Relaxed crystal structures

Co6NiPd (Fm-3m), relaxed in r2SCAN:
{"group": "Fm-3m", "cell": {"a": 7.145}, "sites": [["Pd", "4a", 0, 0, 0], ["Ni", "4b", 0.5, 0.5, 0.5], ["Co", "24d", 0, 0.25, 0.25]]}

La2Co15Ni2 (R-3m), relaxed in r2SCAN:
{"group": "R-3m", "cell": {"a": 8.449, "c": 12.162}, "sites": [["La", "6c", 0, 0, 0.3364], ["Ni", "6c", 0, 0, 0.0984], ["Co", "9d", 0.5, 0, 0.5], ["Co", "18f", 0.2763, 0, 0], ["Co", "18h", 0.5007, 0.4993, 0.159]]}

Co11Ni2Pd3 (Pm-3m), relaxed in r2SCAN:
{"group": "Pm-3m", "cell": {"a": 5.752}, "sites": [["Ni", "1a", 0, 0, 0], ["Ni", "1b", 0.5, 0.5, 0.5], ["Pd", "3c", 0, 0.5, 0.5], ["Co", "3d", 0.5, 0, 0], ["Co", "8g", 0.24, 0.24, 0.24]]}

Co7NiPt2 (P4/mmm), relaxed in r2SCAN:
{"group": "P4/mmm", "cell": {"a": 2.832, "c": 14.86}, "sites": [["Ni", "1a", 0, 0, 0], ["Co", "2h", 0.5, 0.5, 0.0933], ["Co", "2g", 0, 0, 0.1785], ["Pt", "2h", 0.5, 0.5, 0.2946], ["Co", "2g", 0, 0, 0.4106], ["Co", "1d", 0.5, 0.5, 0.5]]}

Co11Ni2Ga3 (R-3m), relaxed in r2SCAN:
{"group": "R-3m", "cell": {"a": 8.011, "c": 9.839}, "sites": [["Co", "3a", 0, 0, 0], ["Co", "3b", 0, 0, 0.5], ["Ga", "9e", 0.5, 0, 0], ["Co", "9d", 0.5, 0, 0.5], ["Ni", "6c", 0, 0, 0.2478], ["Co", "18h", 0.5035, 0.4965, 0.2505]]}

Co18Ni8Sn (Im-3m), relaxed in r2SCAN:
{"group": "Im-3m", "cell": {"a": 8.482}, "sites": [["Sn", "2a", 0, 0, 0], ["Ni", "16f", 0.1705, 0.1705, 0.1705], ["Co", "12e", 0.338, 0, 0], ["Co", "24h", 0, 0.3357, 0.3357]]}

Co8NiPd (P4/m), relaxed in r2SCAN:
{"group": "P4/m", "cell": {"a": 6.324, "c": 2.863}, "sites": [["Pd", "1a", 0, 0, 0], ["Ni", "1d", 0.5, 0.5, 0.5], ["Co", "4j", 0.1979, 0.3896, 0], ["Co", "4k", 0.3217, 0.1095, 0.5]]}
